Relaxed point defects in Sr2Zr7O16 (R-3)

Each is one defect in a periodic cell, named by the atoms that it adds and removes. Nearby atoms may have rearranged, and its site needn't be the most stable one. Unless it was free, the lattice is the bulk crystal's, which may come from another functional.

Sr in place of one O atom (O47Sr7Zr21, charge +3, atomic moments summing to 0.4 μB), loosely relaxed in r2SCAN:
75
Lattice="-3.2086 -1.8525 -8.9444 9.6257 -5.5574 0 0 -11.1148 0" pbc="T T T"
Sr 6.431 -14.799 -8.896
Zr -0.043 -7.404 -8.922
Sr 3.064 -9.486 -8.827
Sr 2.945 -16.383 -8.737
Zr -2.937 -1.98 -8.741
O 4.68 -7.306 -7.907
O 4.086 -14.487 -7.803
O 1.445 -12.941 -7.826
O -2.279 -11.436 -7.801
O 4.115 -11.448 -7.801
O 0.865 -8.978 -7.823
O -1.834 -7.393 -7.846
O -2.224 -3.508 -7.793
O 0.857 -5.89 -7.75
O 6.415 -11.087 -6.379
O 3.23 -9.248 -6.436
O 6.429 -14.832 -6.347
O 0.003 -11.114 -6.347
O 3.212 -5.54 -6.334
O 0.015 -3.699 -6.347
Zr 4.392 -14.982 -5.873
Zr 0.866 -12.956 -5.879
Zr 7.208 -12.922 -5.905
Zr 1.199 -9.463 -5.872
Zr 4.045 -7.406 -5.926
Zr -1.983 -10.933 -5.803
Zr 4.417 -10.901 -5.845
Zr 1.187 -5.361 -5.789
Zr -1.981 -3.975 -5.778
O -0.937 -8.885 -5.366
O 2.25 -14.506 -5.268
O 5.02 -13.013 -5.293
O 2.379 -11.317 -5.262
O 5.456 -8.917 -5.289
O 1.828 -7.485 -5.287
O -0.853 -5.793 -5.253
O 5.572 -5.814 -5.257
O -1.417 -1.935 -5.284
O 8.096 -16.559 -3.672
O 0.874 -12.746 -3.685
O 7.269 -12.69 -3.719
O 4.641 -11.026 -3.673
O 0.971 -9.524 -3.682
O 3.987 -7.191 -3.706
O 4.14 -3.968 -3.67
O 7.389 -9.578 -3.643
O 1.387 -5.518 -3.626
Zr -1.147 -8.927 -3.333
Zr 5.166 -5.644 -3.187
Zr -1.133 -2.095 -3.162
Zr 5.249 -13.145 -3.095
Zr 2.391 -11.115 -3.106
Zr 5.267 -9.056 -3.106
Zr 1.964 -7.641 -3.072
Zr 2.017 -3.453 -3.082
Zr -0.829 -5.573 -3.047
O 6.468 -14.824 -2.653
O 3.225 -12.935 -2.59
O 3.225 -9.265 -2.573
O 6.446 -7.304 -2.626
O 0.005 -3.721 -2.565
O -0.041 -7.449 -2.491
Sr 7.365 -5.4 -1.311
O 5.565 -9.554 -1.159
O 8.887 -7.086 -1.155
O 5.516 -12.62 -1.147
O 1.813 -11.126 -1.098
O 8.209 -11.134 -1.115
O 2.299 -7.085 -1.139
O 4.944 -5.548 -1.14
O 2.362 -3.993 -1.141
Sr 3.229 -12.979 -0.007
Zr 6.427 -11.086 -0.016
Sr 3.2 -9.251 -0.018
Sr 0.003 -3.725 -0.032

Sr in place of one O atom (O47Sr7Zr21, charge +1, atomic moments summing to 0.8 μB), relaxed in r2SCAN:
75
Lattice="-3.2086 -1.8525 -8.9444 9.6257 -5.5574 0 0 -11.1148 0" pbc="T T T"
Sr -3.199 -9.222 -8.924
Sr -0.003 -3.709 -8.937
Sr 2.982 -16.371 -8.786
Zr -2.953 -13.007 -8.794
Sr 3.024 -9.496 -8.793
O 4.678 -7.385 -7.859
O 4.064 -14.464 -7.796
O 1.439 -12.924 -7.811
O -2.256 -11.396 -7.818
O 4.118 -11.444 -7.8
O 0.845 -8.975 -7.802
O -1.809 -7.374 -7.829
O 0.867 -5.877 -7.771
O -2.264 -3.498 -7.799
O 6.41 -14.814 -6.385
O 6.413 -11.107 -6.365
O 3.209 -9.27 -6.395
O 3.201 -5.538 -6.364
O 0.015 -3.702 -6.364
O 0.002 -11.119 -6.337
Zr 4.382 -14.998 -5.87
Zr 0.85 -12.954 -5.865
Zr 7.227 -12.943 -5.901
Zr 4.041 -7.401 -5.912
Zr -2 -10.895 -5.812
Zr 4.416 -10.908 -5.834
Zr 1.178 -9.473 -5.844
Zr 1.194 -5.36 -5.812
Zr -1.996 -3.959 -5.822
O 5.558 -5.83 -5.374
O 2.249 -14.504 -5.278
O 5.018 -13.019 -5.284
O 2.372 -11.342 -5.256
O -0.957 -8.928 -5.345
O 5.456 -8.943 -5.291
O 1.82 -7.478 -5.294
O -0.845 -5.795 -5.27
O -1.399 -1.935 -5.281
O 7.837 -16.562 -3.677
O 0.864 -12.745 -3.682
O 7.256 -12.673 -3.7
O 4.611 -11.024 -3.668
O 7.388 -9.596 -3.664
O 0.984 -9.537 -3.686
O 4.049 -7.207 -3.714
O 1.424 -5.506 -3.656
O 4.18 -3.949 -3.674
Zr 8.456 -14.477 -3.232
Zr 5.417 -5.59 -3.238
Zr 5.237 -13.147 -3.093
Zr 2.388 -11.106 -3.084
Zr 5.253 -9.031 -3.107
Zr 8.481 -7.695 -3.145
Zr 2.017 -7.616 -3.087
Zr -0.829 -5.575 -3.076
Zr 2.05 -3.473 -3.088
O 3.216 -12.939 -2.589
O 3.22 -9.257 -2.556
O 6.47 -7.405 -2.573
O 0.023 -3.75 -2.583
O 6.47 -14.749 -2.509
O -0.007 -7.41 -2.549
Sr 7.373 -5.486 -1.283
O 8.943 -7.131 -1.186
O 5.473 -12.587 -1.133
O 1.889 -11.127 -1.071
O 8.19 -11.131 -1.136
O 5.534 -9.561 -1.144
O 2.291 -7.08 -1.142
O 4.932 -5.575 -1.13
O 2.352 -3.98 -1.136
Zr 6.412 -11.08 -0.017
Sr 3.2 -9.243 -0.012
Zr 3.205 -5.548 -0.011
Sr 0.006 -3.712 -0.024

Sr in place of one O atom (O47Sr7Zr21, charge -3, atomic moments summing to 0.8 μB), loosely relaxed in r2SCAN:
75
Lattice="-3.2086 -1.8525 -8.9444 9.6257 -5.5574 0 0 -11.1148 0" pbc="T T T"
Sr 6.422 -11.128 -8.901
Zr 0.009 -7.437 -8.891
Zr 6.405 -7.419 -8.919
Sr 3.253 -5.576 -8.879
Sr -0.006 -11.107 -8.829
O 4.017 -14.566 -7.83
O 1.437 -12.897 -7.818
O 4.183 -11.54 -7.812
O -2.33 -11.401 -7.812
O 4.617 -7.456 -7.784
O -1.718 -7.241 -7.793
O 1.036 -5.944 -7.817
O -2.304 -3.404 -7.8
O 0.694 -8.973 -7.75
O 3.007 -9.466 -6.735
O 6.387 -14.562 -6.646
O 0.165 -3.808 -6.554
O 0.003 -11.138 -6.285
O 6.397 -11.119 -6.334
O 3.289 -5.618 -6.263
Zr -1.986 -10.57 -5.997
Zr 4.359 -14.93 -5.861
Zr 3.69 -7.687 -5.914
Zr 1.284 -5.381 -5.858
Zr -1.821 -4.057 -5.943
Zr 0.92 -12.995 -5.837
Zr 7.227 -12.887 -5.842
Zr 4.305 -10.936 -5.825
Zr 1.19 -9.535 -5.751
O 5.178 -9.155 -5.378
O 1.612 -7.481 -5.335
O -0.786 -5.831 -5.261
O 2.288 -14.506 -5.245
O 5 -13.029 -5.207
O 2.352 -11.489 -5.237
O -0.988 -8.832 -5.201
O -0.983 -2.179 -5.211
O 5.673 -16.257 -5.115
Sr 6.398 -7.325 -4.864
O 4.124 -7.142 -3.751
O 7.819 -16.658 -3.657
O 7.224 -12.657 -3.65
O 7.362 -9.498 -3.733
O 1.408 -5.466 -3.685
O 4.583 -11.101 -3.579
O 0.864 -9.676 -3.59
O 0.923 -12.758 -3.547
O 4.117 -3.941 -3.494
Zr 2.073 -7.694 -3.159
Zr 8.445 -14.641 -3.068
Zr 2.395 -11.061 -3.075
Zr 5.041 -9.101 -3.105
Zr -0.828 -5.584 -3.109
Zr 5.187 -13.151 -3.033
Zr 8.538 -7.664 -3.027
Zr 5.579 -5.437 -2.978
Zr 2.052 -3.482 -3.01
O 0.017 -7.426 -2.637
O 6.454 -14.757 -2.462
O 3.205 -12.92 -2.511
O 0.004 -3.779 -2.455
O 3.141 -9.252 -2.23
O 8.186 -11.194 -1.151
O 2.308 -6.986 -1.188
O 8.766 -15.117 -1.089
O 5.489 -12.657 -1.084
O 1.734 -11.161 -1.08
O 5.592 -9.564 -1.148
O 8.673 -7.116 -1.071
O 2.355 -3.947 -1.076
O 5.057 -5.627 -1.049
Sr 6.407 -7.471 -0.115
Sr 0.039 -7.377 -0.102
Sr 3.232 -12.956 -0.024
Zr 6.419 -11.106 -0.017

Sr in place of one Zr atom (O48Sr7Zr20, charge -2), loosely relaxed in r2SCAN:
75
Lattice="-3.2086 -1.8525 -8.9444 9.6257 -5.5574 0 0 -11.1148 0" pbc="T T T"
Zr 6.396 -18.495 -8.914
Sr 6.419 -14.788 -8.917
Zr 3.201 -12.964 -8.94
Sr 0.009 -11.121 -8.933
Sr 3.21 -9.272 -8.934
O 4.059 -14.498 -7.804
O 1.412 -12.936 -7.816
O -2.205 -11.495 -7.753
O 4.13 -11.43 -7.812
O 0.899 -8.973 -7.844
O 4.614 -7.488 -7.778
O -1.79 -7.348 -7.82
O 0.908 -5.877 -7.828
O -2.334 -3.446 -7.803
O 6.404 -14.815 -6.381
O 3.206 -9.286 -6.365
O 3.204 -5.556 -6.402
O 0.008 -3.722 -6.428
O 0.026 -11.128 -6.326
O 6.418 -11.131 -6.35
Zr 4.383 -15.046 -5.86
Zr 0.829 -12.971 -5.853
Zr 4.411 -10.923 -5.854
Zr 1.177 -9.469 -5.875
Zr 4.028 -7.405 -5.86
Zr 1.21 -5.349 -5.867
Zr -2.015 -3.937 -5.864
Zr 7.274 -12.971 -5.831
Zr -2 -10.891 -5.846
O -0.917 -8.93 -5.478
O 2.23 -14.495 -5.305
O 5.006 -13.053 -5.269
O 2.393 -11.427 -5.29
O 5.45 -8.947 -5.273
O 1.834 -7.447 -5.314
O -0.824 -5.794 -5.28
O 5.533 -5.802 -5.326
O -1.353 -1.969 -5.3
O 1.186 -9.513 -3.765
O 7.643 -16.758 -3.737
O 0.829 -12.713 -3.664
O 7.174 -12.571 -3.69
O 4.568 -11.017 -3.675
O 7.383 -9.548 -3.666
O 4.062 -7.183 -3.671
O 1.452 -5.448 -3.718
O 4.111 -4.075 -3.721
Zr 5.247 -13.186 -3.082
Zr 2.417 -11.108 -3.102
Zr 5.231 -9.051 -3.078
Zr 2.036 -7.595 -3.088
Zr 8.385 -7.623 -3.1
Zr -0.84 -5.59 -3.086
Zr 5.559 -5.581 -3.097
Zr 2.024 -3.487 -3.099
Sr 8.525 -14.682 -3.023
O 3.223 -12.972 -2.601
O -0.001 -3.721 -2.56
O 6.236 -14.849 -2.493
O 3.246 -9.254 -2.469
O 6.387 -7.44 -2.526
O 0.135 -7.246 -2.486
O 1.745 -11.136 -1.166
O 8.713 -7.058 -1.159
O 5.484 -12.612 -1.122
O 8.171 -11.114 -1.125
O 5.559 -9.566 -1.121
O 2.354 -7.1 -1.106
O 4.972 -5.628 -1.122
O 2.342 -3.995 -1.144
O 8.725 -15.048 -0.741
Sr 6.409 -14.815 -0.008
Sr 3.194 -12.956 -0.007
Sr 9.618 -9.249 -0.01
Zr 3.216 -5.566 -0.001

Zr in place of one O atom (O47Sr6Zr22, charge +2), loosely relaxed in r2SCAN:
75
Lattice="-3.2086 -1.8525 -8.9444 9.6257 -5.5574 0 0 -11.1148 0" pbc="T T T"
Sr -3.179 -9.172 -8.892
Sr -0.019 -3.69 -8.937
Sr 2.961 -16.416 -8.765
Zr -3.037 -12.992 -8.843
Sr 3.014 -9.487 -8.784
O 4.477 -7.319 -8.085
O 4.087 -14.476 -7.8
O 1.439 -12.927 -7.814
O 4.123 -11.457 -7.794
O -2.322 -11.372 -7.841
O 0.833 -8.981 -7.788
O -1.766 -7.375 -7.827
O 0.846 -5.87 -7.753
O -2.33 -3.471 -7.816
O 6.416 -14.806 -6.37
O 6.418 -11.115 -6.374
O 3.221 -9.259 -6.393
O 0 -3.694 -6.364
O -0.012 -11.128 -6.345
O 3.195 -5.537 -6.339
Zr 4.384 -14.988 -5.871
Zr 0.857 -12.954 -5.873
Zr 7.241 -12.94 -5.889
Zr 4.027 -7.39 -5.928
Zr -2.016 -10.908 -5.838
Zr 4.422 -10.914 -5.839
Zr 1.178 -9.477 -5.845
Zr 1.181 -5.355 -5.806
Zr -2.018 -3.953 -5.847
O 5.552 -5.834 -5.383
O 2.249 -14.507 -5.265
O 5.025 -13.016 -5.272
O 2.366 -11.333 -5.259
O -0.968 -8.957 -5.326
O 5.468 -8.92 -5.317
O 1.833 -7.483 -5.285
O -0.849 -5.803 -5.257
O -1.416 -1.927 -5.284
O 4.216 -15.056 -3.654
O 0.854 -12.753 -3.68
O 7.267 -12.721 -3.691
O 4.629 -11.019 -3.67
O 7.397 -9.597 -3.674
O 0.978 -9.538 -3.674
O 4.066 -7.204 -3.723
O 7.789 -16.58 -3.642
O 1.401 -5.515 -3.643
Zr -1.127 -8.937 -3.228
Zr 8.48 -7.734 -3.185
Zr 5.45 -5.587 -3.211
Zr 5.253 -13.165 -3.072
Zr 2.396 -11.11 -3.093
Zr 5.26 -9.038 -3.104
Zr 2.031 -7.613 -3.084
Zr -0.817 -5.586 -3.064
Zr 2.059 -3.473 -3.086
O 3.219 -12.933 -2.591
O 3.226 -9.26 -2.562
O 0.003 -7.439 -2.479
O 6.506 -7.378 -2.522
O 0.031 -3.747 -2.55
O 6.527 -14.807 -2.412
Zr 7.429 -5.523 -1.445
O 5.538 -9.573 -1.158
O 2.354 -7.061 -1.155
O 8.84 -7.074 -1.207
O 5.472 -12.594 -1.135
O 1.822 -11.113 -1.098
O 8.193 -11.129 -1.135
O 2.402 -3.996 -1.147
O 5.147 -5.557 -1.026
Zr 6.417 -11.089 -0.016
Sr 3.19 -9.255 -0.013
Zr 3.247 -5.544 -0.005
Sr 0.005 -3.714 -0.017

Zr in place of one O atom (O47Sr6Zr22, charge +4), loosely relaxed in r2SCAN:
75
Lattice="-3.2086 -1.8525 -8.9444 9.6257 -5.5574 0 0 -11.1148 0" pbc="T T T"
Sr -3.181 -9.187 -8.869
Zr -0.029 -7.386 -8.876
Sr 2.965 -16.389 -8.755
Zr -2.971 -12.988 -8.807
Sr 3.011 -9.513 -8.804
O 4.485 -7.291 -8.266
O 4.104 -14.473 -7.798
O 1.45 -12.924 -7.838
O 4.128 -11.455 -7.8
O -2.334 -11.395 -7.773
O 0.839 -8.977 -7.798
O -1.788 -7.383 -7.82
O -2.32 -3.469 -7.823
O 0.866 -5.875 -7.744
O 6.43 -11.113 -6.37
O 3.226 -9.244 -6.445
O 0.004 -3.693 -6.362
O 6.432 -14.823 -6.341
O -0.011 -11.127 -6.345
O 3.244 -5.557 -6.34
Zr 4.406 -14.967 -5.876
Zr 0.877 -12.957 -5.898
Zr 7.237 -12.939 -5.856
Zr 4.427 -10.915 -5.861
Zr 1.174 -9.479 -5.858
Zr 3.998 -7.424 -5.942
Zr -1.991 -10.915 -5.765
Zr 1.192 -5.353 -5.794
Zr -2.006 -3.957 -5.837
O 2.256 -14.522 -5.268
O 5.035 -13.012 -5.273
O 2.378 -11.307 -5.262
O -0.955 -8.954 -5.317
O 5.457 -8.908 -5.341
O 1.838 -7.485 -5.295
O -1.428 -1.919 -5.298
O -0.843 -5.8 -5.235
O 5.565 -5.782 -5.177
O 3.977 -7.278 -3.78
O 0.874 -12.766 -3.697
O 7.277 -12.759 -3.668
O 4.666 -11.035 -3.675
O 7.391 -9.567 -3.666
O 0.988 -9.519 -3.667
O 8.143 -16.602 -3.555
O 4.177 -15.034 -3.643
O 1.411 -5.515 -3.625
Zr -1.092 -8.964 -3.228
Zr 4.986 -5.678 -3.155
Zr -1.135 -2.118 -3.222
Zr 5.258 -13.148 -3.072
Zr 2.401 -11.113 -3.104
Zr 5.28 -9.094 -3.123
Zr 1.963 -7.657 -3.075
Zr 2.014 -3.444 -3.079
Zr -0.815 -5.572 -3.044
O 3.224 -12.924 -2.585
O 3.237 -9.28 -2.564
O 6.449 -7.212 -2.638
O 6.523 -14.954 -2.478
O 0.007 -3.713 -2.533
O -0.009 -7.442 -2.441
Zr 7.346 -5.52 -1.472
O 5.518 -12.613 -1.156
O 5.595 -9.559 -1.194
O 2.413 -7.037 -1.191
O 8.756 -6.993 -1.209
O 2.413 -4.008 -1.154
O 1.809 -11.106 -1.101
O 8.212 -11.126 -1.121
O 5.133 -5.557 -1.073
Sr 3.209 -12.959 0.001
Zr 6.44 -11.092 -0.019
Sr 3.201 -9.247 -0.015
Sr -0.001 -3.711 -0.014

Zr in place of one O atom (O47Sr6Zr22, charge +6), loosely relaxed in r2SCAN:
75
Lattice="-3.2086 -1.8525 -8.9444 9.6257 -5.5574 0 0 -11.1148 0" pbc="T T T"
Sr 6.39 -14.785 -8.939
Zr -0.078 -7.372 -8.894
Zr -2.987 -12.971 -8.777
Sr 2.974 -9.595 -8.815
Sr 2.966 -16.376 -8.694
O 4.443 -7.405 -8.157
O 0.848 -8.964 -7.858
O -1.803 -7.403 -7.855
O 4.09 -14.461 -7.816
O 1.43 -12.976 -7.846
O 4.103 -11.473 -7.85
O -2.328 -11.359 -7.824
O 0.826 -5.861 -7.752
O -2.309 -3.407 -7.808
O 3.181 -9.28 -6.465
O 6.394 -14.808 -6.368
O -0.04 -11.138 -6.367
O 6.427 -11.104 -6.407
O 3.187 -5.536 -6.314
O -0.041 -3.673 -6.233
Zr 3.97 -7.441 -6.001
Zr 4.36 -14.928 -5.901
Zr 7.216 -12.952 -5.885
Zr 0.891 -12.935 -5.899
Zr -2.044 -10.886 -5.87
Zr 4.396 -10.924 -5.922
Zr 1.145 -9.471 -5.913
Zr 1.153 -5.369 -5.797
Zr -2.068 -3.952 -5.82
O -0.95 -8.959 -5.369
O 5.53 -5.875 -5.398
O 5.004 -12.958 -5.349
O 2.343 -11.33 -5.27
O 5.423 -8.943 -5.344
O 1.813 -7.494 -5.305
O 2.298 -14.473 -5.222
O -0.902 -5.859 -5.196
O -1.53 -1.829 -5.185
O 4.017 -7.262 -3.794
O 0.782 -12.742 -3.672
O 4.598 -11.028 -3.702
O 7.364 -9.605 -3.659
O 0.93 -9.549 -3.689
O 1.427 -5.479 -3.65
O 4.43 -14.98 -3.627
O 7.2 -13.012 -3.643
O 7.341 -16.189 -3.454
Zr 5.197 -5.716 -3.376
Zr -0.998 -8.928 -3.281
Zr 5.128 -12.959 -3.16
Zr 8.459 -7.803 -3.204
Zr 2.327 -11.11 -3.129
Zr 5.226 -9.077 -3.132
Zr 2.009 -7.608 -3.099
Zr -0.807 -5.569 -3.05
Zr 2.005 -3.457 -3.075
O 3.152 -12.91 -2.577
O 3.191 -9.28 -2.607
O 6.445 -7.314 -2.56
O 0.035 -7.377 -2.523
O 0.007 -3.743 -2.515
Zr 7.317 -5.579 -1.355
O 8.532 -15.121 -1.249
O 5.555 -12.705 -1.215
O 8.182 -11.145 -1.151
O 5.516 -9.62 -1.215
O 2.44 -7.02 -1.219
O 8.736 -6.976 -1.248
O 5.309 -5.334 -1.241
O 2.393 -3.999 -1.159
O 1.714 -11.088 -1.129
Zr 6.41 -11.129 -0.063
Sr 3.173 -9.257 -0.051
Sr 9.616 -9.286 -0.002
Sr 3.199 -1.848 0

Zr in place of one O atom (O47Sr6Zr22, charge -2, atomic moments summing to 1.3 μB), loosely relaxed in r2SCAN:
75
Lattice="-3.2086 -1.8525 -8.9444 9.6257 -5.5574 0 0 -11.1148 0" pbc="T T T"
Sr -0.017 -11.103 -8.939
Sr 6.435 -11.134 -8.881
Zr -3.025 -12.979 -8.806
Sr 3.076 -9.437 -8.817
Sr 2.99 -16.421 -8.724
O 4.514 -7.4 -7.975
O 4.026 -14.446 -7.764
O 1.419 -12.884 -7.807
O -2.267 -11.384 -7.839
O 4.14 -11.443 -7.795
O 0.859 -9.009 -7.823
O -1.747 -7.362 -7.831
O -2.332 -3.488 -7.776
O 0.868 -5.921 -7.736
O 6.399 -14.79 -6.661
O 0.015 -3.705 -6.568
O 3.211 -9.278 -6.375
O -0.029 -11.127 -6.307
O 6.431 -11.131 -6.307
O 3.197 -5.521 -6.289
Zr 7.201 -13.024 -5.85
Zr 1.173 -9.498 -5.853
Zr 4.03 -7.394 -5.928
Zr 4.479 -15.007 -5.814
Zr 0.791 -12.993 -5.847
Zr 4.435 -10.907 -5.825
Zr -2.06 -10.795 -5.797
Zr 1.17 -5.293 -5.786
Zr -1.941 -3.959 -5.804
O -0.893 -8.88 -5.422
O 5.566 -5.869 -5.443
O 2.232 -14.478 -5.276
O 4.977 -13.012 -5.286
O 2.364 -11.362 -5.262
O 5.461 -8.923 -5.295
O 1.842 -7.482 -5.29
O -0.834 -5.823 -5.274
O -1.415 -1.937 -5.302
O 7.836 -16.631 -3.652
O 7.224 -12.601 -3.651
O 4.584 -10.995 -3.679
O 0.993 -9.553 -3.706
O 4.078 -7.18 -3.71
O 0.848 -12.723 -3.643
O 7.341 -9.609 -3.621
O 1.435 -5.5 -3.638
O 4.114 -4.006 -3.639
Zr 8.361 -14.513 -3.275
Zr 5.532 -5.52 -3.25
Zr 8.488 -7.77 -3.162
Zr 5.289 -13.256 -3.111
Zr 2.406 -11.113 -3.107
Zr 5.248 -9.002 -3.094
Zr 2.007 -7.619 -3.115
Zr -0.807 -5.541 -3.092
Zr 2.003 -3.47 -3.103
O 3.228 -12.947 -2.63
O -0.005 -7.413 -2.604
O 3.209 -9.245 -2.543
O 6.487 -7.385 -2.515
O 0.034 -3.753 -2.361
O 6.483 -14.796 -2.261
Zr 7.519 -5.466 -1.482
O 2.322 -7.061 -1.169
O 8.851 -7.105 -1.15
O 5.462 -12.59 -1.133
O 8.172 -11.151 -1.133
O 1.844 -11.132 -1.096
O 5.52 -9.556 -1.141
O 2.427 -3.992 -1.144
O 5.144 -5.558 -1.036
Sr 3.202 -12.965 -0.053
Sr 0.004 -7.363 -0.078
Zr 6.404 -11.107 -0.002
Zr 3.251 -5.541 -0.006

Zr in place of one O atom (O47Sr6Zr22, charge -4), loosely relaxed in r2SCAN:
75
Lattice="-3.2086 -1.8525 -8.9444 9.6257 -5.5574 0 0 -11.1148 0" pbc="T T T"
Sr 3.229 -16.661 -8.911
Zr 3.215 -12.964 -8.928
Sr 6.408 -11.185 -8.927
Zr 0.006 -7.443 -8.896
Sr 0.053 -11.096 -8.837
Zr 6.431 -7.404 -8.713
O -2.224 -11.21 -7.991
O -2.249 -3.597 -8.01
O 4.454 -7.433 -7.934
O 4.046 -14.554 -7.821
O 1.446 -12.923 -7.79
O 4.17 -11.544 -7.784
O 0.773 -8.957 -7.755
O -1.743 -7.316 -7.803
O 0.976 -5.885 -7.831
O 3.105 -9.424 -6.683
O 6.398 -14.664 -6.581
O 0.06 -3.743 -6.492
O 0.019 -11.118 -6.316
O 6.4 -11.132 -6.338
O 3.25 -5.588 -6.313
Zr -2.046 -10.792 -6.038
Zr 3.878 -7.599 -5.976
Zr -2.037 -3.825 -6.034
Zr 1.22 -5.35 -5.872
Zr 4.38 -14.977 -5.847
Zr 0.871 -12.978 -5.804
Zr 7.247 -12.92 -5.835
Zr 4.337 -10.915 -5.785
Zr 1.244 -9.523 -5.746
O 2.263 -14.507 -5.268
O 5.303 -9.125 -5.319
O 1.692 -7.479 -5.347
O -0.791 -5.846 -5.263
O 5.016 -13.044 -5.219
O 2.36 -11.477 -5.24
O -1.027 -8.924 -5.202
O -1.073 -2.036 -5.153
O 5.61 -16.456 -5.148
Zr 6.416 -7.347 -4.632
O 7.221 -12.645 -3.653
O 7.344 -9.406 -3.696
O 4.18 -7.152 -3.738
O 1.437 -5.475 -3.706
O 7.715 -16.712 -3.624
O 0.935 -12.765 -3.55
O 4.595 -11.111 -3.569
O 0.863 -9.688 -3.593
O 4.127 -3.935 -3.56
Zr 2.092 -7.686 -3.201
Zr -0.839 -5.579 -3.159
Zr 5.054 -9.121 -3.061
Zr 8.453 -14.657 -3.048
Zr 5.194 -13.144 -3.043
Zr 2.384 -11.057 -3.028
Zr 5.55 -5.442 -2.967
Zr 2.057 -3.491 -3.031
Zr 8.556 -7.642 -2.942
O 0.022 -7.417 -2.674
O 6.448 -14.742 -2.485
O 3.212 -12.936 -2.515
O 0.029 -3.805 -2.481
O 3.131 -9.233 -2.221
O 8.154 -11.19 -1.186
O 2.324 -6.962 -1.214
O 8.759 -15.113 -1.093
O 5.493 -12.646 -1.091
O 1.745 -11.157 -1.058
O 5.577 -9.561 -1.108
O 2.374 -3.98 -1.105
O 8.66 -7.137 -1.011
O 5.044 -5.615 -1.031
Sr 6.394 -7.454 -0.082
Sr 0.039 -7.358 -0.113
Sr 3.236 -12.974 -0.017

Zr in place of one O atom (O47Sr6Zr22, charge +3, atomic moments summing to 0.9 μB), loosely relaxed in r2SCAN:
75
Lattice="-3.2086 -1.8525 -8.9444 9.6257 -5.5574 0 0 -11.1148 0" pbc="T T T"
Sr -0.006 -14.812 -8.94
Sr -3.178 -9.17 -8.885
Zr 0.019 -7.396 -8.934
Sr 2.954 -16.395 -8.762
Zr -2.98 -12.985 -8.828
Sr 2.99 -9.513 -8.783
O 4.492 -7.305 -8.167
O 4.093 -14.476 -7.805
O 1.446 -12.929 -7.818
O 4.123 -11.456 -7.797
O -2.309 -11.37 -7.835
O 0.829 -8.975 -7.781
O -1.772 -7.376 -7.825
O 0.851 -5.874 -7.75
O -2.324 -3.46 -7.821
O 6.422 -14.813 -6.355
O 6.423 -11.111 -6.378
O 3.226 -9.248 -6.411
O -0.001 -3.697 -6.36
O -0.008 -11.126 -6.343
O 3.207 -5.546 -6.344
Zr 4.384 -14.976 -5.88
Zr 0.867 -12.957 -5.881
Zr 7.242 -12.938 -5.882
Zr 4.015 -7.395 -5.914
Zr -1.998 -10.905 -5.831
Zr 4.424 -10.912 -5.847
Zr 1.179 -9.474 -5.84
Zr 1.183 -5.358 -5.803
Zr -2.013 -3.96 -5.839
O 5.562 -5.838 -5.36
O 2.252 -14.514 -5.265
O 5.028 -13.014 -5.273
O 2.371 -11.321 -5.26
O -0.966 -8.962 -5.31
O 5.463 -8.916 -5.319
O 1.845 -7.484 -5.273
O -0.85 -5.808 -5.253
O -1.417 -1.923 -5.288
O 0.856 -12.752 -3.685
O 7.272 -12.739 -3.681
O 4.637 -11.026 -3.671
O 7.4 -9.589 -3.678
O 0.97 -9.543 -3.662
O 4.059 -7.193 -3.726
O 4.217 -3.957 -3.659
O 7.807 -16.589 -3.621
O 1.387 -5.513 -3.633
Zr -1.127 -8.951 -3.219
Zr 5.385 -5.606 -3.241
Zr -1.147 -2.163 -3.207
Zr 5.253 -13.159 -3.071
Zr 2.402 -11.114 -3.106
Zr 5.262 -9.055 -3.105
Zr 2.012 -7.618 -3.072
Zr -0.816 -5.585 -3.057
Zr 2.044 -3.472 -3.081
O 3.22 -12.939 -2.597
O 3.229 -9.259 -2.579
O -0.005 -7.447 -2.467
O 6.496 -7.366 -2.521
O 0.016 -3.727 -2.54
O 6.52 -14.838 -2.404
Zr 7.381 -5.534 -1.414
O 5.541 -9.581 -1.167
O 2.358 -7.063 -1.152
O 8.823 -6.998 -1.226
O 5.482 -12.594 -1.143
O 1.833 -11.11 -1.096
O 8.2 -11.125 -1.132
O 5.133 -5.567 -1.052
O 2.397 -3.998 -1.146
Zr 6.424 -11.09 -0.02
Sr 3.202 -9.249 -0.018
Sr 0.003 -3.712 -0.016
